Relaxed surfaces of K2AsP2 (Fddd)

Miller indices refer to the conventional cell with roughly a = 8.3 Å, b = 18.8 Å, c = 14.7 Å. A slab's termination, or an adsorbate's site, needn't be the most stable one. Unless it was free, the lattice is the bulk crystal's, which may come from another functional.

A (011) slab (8 As, 16 K and 16 P atoms), relaxed in r2SCAN+rVV10:
40
Lattice="8.4952 0 0 0 11.9173 0 0 0 24.9226" pbc="T T F"
As 4.199 2.961 7.693
As 6.42 8.92 7.693
K 6.336 0.257 8.089
K 4.283 6.215 8.089
K 8.386 5.957 8.281
K 2.233 11.916 8.281
P 6.144 3.52 8.748
P 4.475 9.478 8.748
P 2.26 3.531 8.752
P 8.359 9.49 8.752
P 6.168 4.851 10.44
P 2.27 4.971 10.362
P 4.451 10.81 10.44
P 8.349 10.93 10.362
K 8.49 2.421 11.005
K 2.129 8.379 11.005
K 4.228 2.231 11.092
K 6.391 8.19 11.092
As 4.221 5.565 11.406
As 6.398 11.524 11.406
As 2.15 1.297 13.517
As 8.469 7.256 13.517
K 2.143 4.631 13.83
K 8.476 10.59 13.83
K 6.377 4.442 13.918
K 4.242 10.4 13.918
P 0.203 2.011 14.482
P 1.921 7.97 14.482
P 4.102 1.891 14.561
P 6.517 7.85 14.561
P 0.227 3.343 16.175
P 4.112 3.331 16.17
P 1.897 9.301 16.175
P 6.508 9.29 16.17
K 6.481 0.905 16.642
K 4.138 6.864 16.642
K 2.088 0.647 16.834
K 0.036 6.606 16.834
As 2.172 3.901 17.23
As 8.447 9.86 17.23

A (001) slab (8 As, 16 K and 16 P atoms), relaxed in r2SCAN+rVV10:
40
Lattice="8.4952 0 0 -4.2476 9.5441 0 0 0 30.8189" pbc="T T F"
As 0 0 7.887
P 6.58 0.111 9.088
P -2.332 9.433 9.088
K 4.138 2.071 10.035
K 0.11 7.473 10.035
K 0.09 2.391 10.131
K 4.158 7.153 10.131
P 6.55 0.133 11.252
As 2.124 4.772 11.274
P -2.302 9.411 11.252
P 4.084 4.706 12.446
P 0.164 4.838 12.446
As 0 0 12.479
K 2.151 2.253 13.599
K 2.096 7.291 13.599
K 6.377 2.47 13.66
K -2.129 7.074 13.66
P 0.17 4.747 14.599
P 4.078 4.797 14.599
As 4.248 0 15.043
As 2.124 4.772 15.776
P 6.202 0.025 16.22
P -1.954 9.519 16.22
K -0.005 2.302 17.159
K 4.22 2.519 17.22
K 0.027 7.025 17.22
K 4.253 7.242 17.159
As -2.124 4.772 18.34
P 2.288 0.066 18.373
P 1.96 9.478 18.373
As 4.248 0 19.545
P -0.178 4.639 19.567
P 4.426 4.905 19.567
K 6.282 2.381 20.688
K -2.034 7.163 20.688
K 2.233 2.701 20.784
K 2.014 6.843 20.784
P -0.208 4.661 21.731
P 4.456 4.883 21.731
As -2.124 4.772 22.932

A (011) slab (12 As, 24 K and 24 P atoms), relaxed in r2SCAN+rVV10 with the first 20 atoms held:
60
Lattice="8.4952 0 0 0 11.9173 0 0 0 30.6381" pbc="T T F"
As 2.124 1.225 13.495
As 0 7.184 13.495
K 2.124 4.572 13.836
K 0 10.53 13.836
K 6.371 4.426 13.945
K 4.248 10.384 13.945
P 0.148 1.967 14.428
P 1.976 7.925 14.428
P 4.1 1.91 14.47
P 6.519 7.868 14.47
P 0.148 3.211 16.21
P 4.1 3.268 16.168
P 1.976 9.169 16.21
P 6.519 9.226 16.168
K 6.371 0.752 16.693
K 4.248 6.71 16.693
K 2.124 0.606 16.802
K 0 6.564 16.802
As 2.124 3.952 17.143
As 0 9.911 17.143
As 4.199 2.963 7.691
As 6.42 8.922 7.691
K 6.339 0.257 8.094
K 4.28 6.215 8.094
K 8.383 5.955 8.287
K 2.236 11.914 8.287
P 2.259 3.528 8.752
P 6.142 3.523 8.751
P 4.477 9.482 8.751
P 8.36 9.487 8.752
P 6.162 4.847 10.449
P 2.266 4.963 10.367
P 4.457 10.806 10.449
P 8.353 10.921 10.367
K 8.48 2.418 10.992
K 2.139 8.376 10.992
K 4.226 2.225 11.079
K 6.393 8.183 11.079
As 4.215 5.557 11.417
As 6.404 11.516 11.417
As 6.404 5.579 19.221
As 4.215 11.537 19.221
K 8.48 2.76 19.646
K 4.226 2.953 19.559
K 2.139 8.718 19.646
K 6.393 8.912 19.559
P 6.162 0.33 20.189
P 4.457 6.289 20.189
P 2.266 0.215 20.271
P 8.353 6.173 20.271
P 2.259 1.65 21.886
P 6.142 1.654 21.887
P 4.477 7.613 21.887
P 8.36 7.608 21.886
K 2.236 5.181 22.351
K 8.383 11.14 22.351
K 6.339 4.921 22.544
K 4.28 10.879 22.544
As 4.199 2.215 22.947
As 6.42 8.173 22.947
